Relaxed structures: amorphous La91Hf9 oxide

A learned potential made each cell by melting and quenching, and DFT then relaxed it at 0 K.

A cell of the glass, with its volume free (Hf3La36O60), relaxed in r2SCAN+rVV10:
99
Lattice="11.946 0 0 0 11.946 0 0 0 11.946" pbc="T T T"
La 6.115 3.132 0.107
La 1.904 9.942 0.216
La 10.554 8.344 0.573
La 0.206 1.341 0.651
O 6.908 5.296 0.687
La 5.333 6.97 0.666
La 5.273 11.209 0.735
La 10.91 4.798 0.793
La 8.607 0.281 0.93
O 0.908 8.033 1.271
O 5.836 9.063 1.634
O 4.59 1.642 1.745
O 9.546 10.141 1.773
O 1.201 5.188 1.94
O 0.855 11.359 1.877
La 3.335 3.908 2.037
O 3.494 10.443 1.955
O 7.564 2.592 2.231
O 10.366 1.01 2.322
O 1.63 2.345 2.3
O 3.843 6.558 2.549
O 6.711 11.877 2.518
O 9.765 7.168 2.847
O 10.229 4.033 2.87
La 7.929 5.047 2.868
La 7.788 8.98 2.992
La 2.665 0.381 3.208
Hf 6.008 1.75 3.287
La 1.66 7.045 3.286
O 5.368 3.826 3.447
La 11.032 10.925 3.428
O 6.588 6.879 3.463
La 4.467 8.983 3.637
La 0.464 3.717 3.939
La 9.238 2.097 4.155
O 0.327 8.933 4.463
O 4.436 1.205 4.556
Hf 10.668 7.725 4.582
O 9.462 9.386 4.621
O 2.631 4.59 4.674
La 4.919 5.722 4.722
O 0.004 6.091 4.838
O 6.319 9.665 4.877
O 3.394 10.629 4.874
O 1.5 1.611 5.049
O 7.052 1.553 5.071
O 10.317 0.274 5.17
O 8.03 4.312 5.202
O 3.188 7.52 5.319
O 10.902 3.115 5.645
La 5.361 11.488 6.03
La 3.373 2.653 6.059
O 9.843 7.395 6.365
La 1.904 9.801 6.448
La 9.929 5.046 6.496
La 11.799 1.175 6.624
O 4.696 4.542 6.903
La 2.022 6.077 6.93
La 8.692 9.412 6.915
La 6.891 3.087 6.986
O 4.952 1.469 7.531
O 3.861 10.54 7.723
O 11.858 5.635 7.848
O 1.164 11.544 7.848
O 10.643 9.885 7.903
O 1.808 8.106 8.031
O 7.827 1.325 8.207
O 2.217 2.695 8.164
O 8.761 4.307 8.299
O 6.892 10.004 8.524
O 11.193 1.89 8.765
La 11.289 7.781 8.911
O 8.836 7.944 9.011
La 2.947 0.437 9.192
La 0.464 3.836 9.283
O 2.365 5.412 9.33
La 4.108 8.783 9.288
La 4.179 3.907 9.364
La 6.293 0.27 9.476
La 11.377 11.377 9.589
La 9.141 2.382 9.814
O 6.421 4.085 9.837
La 8.022 5.722 10.24
O 6.013 7.661 10.246
Hf 7.529 8.936 10.238
O 4.537 1.817 10.441
O 4.02 10.659 10.618
O 11.722 9.376 10.751
O 1.311 0.043 10.897
O 11.398 6.458 11.002
O 10.243 0.68 11.25
O 7.369 1.442 11.195
O 9.255 4.138 11.338
O 3.258 7.97 11.327
O 7.254 10.642 11.271
O 0.457 3.541 11.538
La 1.879 6.214 11.588
O 8.413 7.84 11.731
O 3.954 4.783 11.897
